Relaxed surfaces of Y3Zr2N4 (P-3m1)

Miller indices refer to the conventional cell with roughly a = 3.4 Å, c = 14.1 Å. A slab's termination, or an adsorbate's site, needn't be the most stable one. Unless it was free, the lattice is the bulk crystal's, which may come from another functional.

A (0001) slab (4 N, 3 Y and 2 Zr atoms), relaxed in r2SCAN+rVV10:
9
Lattice="3.3517 0 0 -1.6758 2.9026 0 0 0 26.0831" pbc="T T F"
Y 1.676 0.968 7.671
N 0 0 9.059
Zr 0 1.935 10.298
N 1.676 0.968 11.601
Y 0 0 13.042
N 0 1.935 14.482
Zr 1.676 0.968 15.785
N 0 0 17.024
Y 0 1.935 18.412

A (0001) slab with Y beyond the crystal's formula (4 N, 4 Y and 2 Zr atoms), relaxed in r2SCAN+rVV10:
10
Lattice="3.3517 0 0 -1.6758 2.9026 0 0 0 29.269" pbc="T T F"
Y 0 0 7.737
N 0 1.935 9.101
Zr 1.676 0.968 10.375
N 0 0 11.653
Y 0 1.935 13.03
Y 1.676 0.968 16.239
N 0 0 17.616
Zr 0 1.935 18.894
N 1.676 0.968 20.168
Y 0 0 21.532
